Relaxed structures from a DFT study of the Co-rich antiphase boundary on (1 1 1) with displacement vector 1/2[1 0 0] in fluorite CoSi2

They can include metastable forms and reference structures, such as a clean host or a free molecule. Learned potentials proposed many of the starting structures, and made any amorphous part.

The faulted cell (Co14Si26), relaxed in r2SCAN:
40
Lattice="3.7587 0 0.0006 1.8793 3.2551 0.0002 1.8856 1.0833 40.0701" pbc="T T T"
Co 0 0 0
Si 1.879 1.085 0.766
Si 5.64 3.255 2.304
Co 1.881 1.085 3.068
Si 3.76 2.17 3.843
Si 1.883 1.084 5.359
Co 3.762 2.169 6.155
Si 5.641 3.254 6.923
Si 3.759 2.168 8.368
Co 5.639 3.254 9.298
Si 1.881 1.084 10.017
Co 3.76 2.169 10.737
Si 5.639 3.254 11.667
Si 3.761 2.168 13.111
Co 5.64 3.253 13.88
Si 1.882 1.083 14.676
Si 5.641 3.252 16.191
Co 1.883 1.082 16.967
Si 3.762 2.167 17.731
Si 1.885 1.083 19.269
Co 3.765 2.168 20.035
Si 5.644 3.253 20.801
Si 3.768 2.169 22.339
Co 5.647 3.254 23.103
Si 1.889 1.084 23.879
Si 5.648 3.253 25.394
Co 1.89 1.083 26.19
Si 3.769 2.168 26.958
Si 1.89 1.083 28.403
Co 3.77 2.168 29.333
Si 5.649 3.253 30.052
Co 1.891 1.083 30.772
Si 3.77 2.168 31.702
Si 1.889 1.083 33.146
Co 3.768 2.167 33.915
Si 5.647 3.253 34.711
Si 3.769 2.167 36.226
Co 5.648 3.252 37.002
Si 1.89 1.082 37.766
Si 5.65 3.251 39.304
